Relaxed structures: Fm-3m NbC(100) on Cmc21 WP2(010)

3 cells of NbC(100) on 2 of WP2(010), with [011] along [100]; the film is strained by +4.8% and +0.2% in the plane and −0.7% along its normal. The learned potential PET-MAD placed the film on the substrate, for up to three pairs of terminations. DFT then relaxed up to 6 Å on each side of the interface, with the rest of the substrate held and the rest of the film rigid, and the same atoms of each slab alone.

The interface (18 C, 18 Nb, 24 P and 12 W atoms), relaxed in r2SCAN+rVV10:
72
Lattice="3.1716 0 0 0 9.9445 0 0 0 43.2" pbc="T T F"
P 1.59 3.789 7.268
P 1.59 8.761 7.268
P 1.59 0.565 8.636
P 1.59 5.537 8.636
W 0.004 2.5 8.677
W 0.004 7.472 8.677
P 1.59 3.082 10.412
P 1.59 8.055 10.412
W 0.003 -0.001 10.574
W 0.003 4.971 10.574
P 1.588 1.459 11.81
P 1.588 6.431 11.81
P 0 3.981 12.902
P 0 8.953 12.902
W 1.586 2.482 14.1
W 1.586 7.455 14.1
P 0 0.583 14.365
P 0 5.555 14.365
P 0 3.069 15.915
P 0 8.041 15.915
W 1.586 4.968 16.18
W 1.586 9.941 16.18
P 0 1.495 17.378
P 0 6.467 17.378
P 1.585 3.937 18.464
P 1.585 8.927 18.462
W 3.171 2.484 19.726
W 3.171 7.441 19.685
P 1.585 0.604 19.873
P 1.585 5.531 19.891
P 1.585 8.061 21.538
P 1.585 3.041 21.649
W 3.171 9.903 21.619
W 3.171 4.906 21.658
P 1.585 6.36 22.813
P 1.585 1.242 22.918
C 1.585 1.478 24.66
C 1.585 8.118 24.843
Nb 3.171 3.23 24.948
C 1.585 4.689 24.888
Nb 3.171 6.33 24.852
Nb 0 9.536 24.875
Nb 1.585 1.385 27.013
C 3.171 3.074 27.002
C 3.171 6.378 27.036
C 3.171 9.681 27.002
Nb 1.585 4.718 27.095
Nb 1.585 8.05 27.051
C 1.585 1.404 29.227
Nb 3.171 3.055 29.203
Nb 3.17 9.711 29.207
C 1.585 4.729 29.275
Nb 3.17 6.373 29.266
C 1.585 8.04 29.256
Nb 1.585 1.408 31.454
C 3.171 3.065 31.454
Nb 1.585 4.722 31.454
C 3.171 6.38 31.454
Nb 1.585 8.037 31.454
C 3.171 9.695 31.454
Nb 0.002 3.066 33.639
Nb 0.002 6.381 33.639
Nb 0.002 9.696 33.639
C 1.587 1.408 33.701
C 1.587 4.722 33.701
C 1.587 8.037 33.701
Nb 1.588 1.411 35.743
Nb 1.588 4.725 35.743
Nb 1.588 8.04 35.743
C 0.004 3.064 35.939
C 0.004 6.379 35.939
C 0.004 9.694 35.939

The strained slab of Fm-3m NbC(100) alone (18 C and 18 Nb atoms), relaxed in r2SCAN+rVV10:
36
Lattice="3.1716 0 0 0 9.9445 0 0 0 25.6" pbc="T T F"
C 1.58 1.448 7.251
C 1.58 4.762 7.251
C 1.58 8.077 7.251
Nb 3.165 3.105 7.416
Nb 3.165 6.42 7.416
Nb 3.165 9.735 7.416
Nb 1.579 1.448 9.528
C 3.165 3.105 9.465
Nb 1.579 4.763 9.527
C 3.165 6.42 9.465
Nb 1.579 8.077 9.527
C 3.165 9.734 9.465
C 1.578 1.45 11.716
Nb 3.164 3.107 11.677
C 1.578 4.764 11.716
Nb 3.164 6.422 11.678
C 1.578 8.079 11.716
Nb 3.164 9.737 11.677
Nb 1.58 1.447 13.912
C 3.165 3.105 13.912
Nb 1.58 4.762 13.912
C 3.165 6.42 13.912
Nb 1.58 8.077 13.912
C 3.165 9.734 13.912
Nb 3.168 3.106 16.096
Nb 3.168 6.421 16.096
Nb 3.168 9.735 16.096
C 1.582 1.447 16.158
C 1.582 4.762 16.158
C 1.582 8.077 16.158
Nb 1.583 1.45 18.201
Nb 1.583 4.765 18.201
Nb 1.583 8.08 18.201
C 3.17 3.104 18.396
C 3.17 6.419 18.396
C 3.17 9.734 18.396
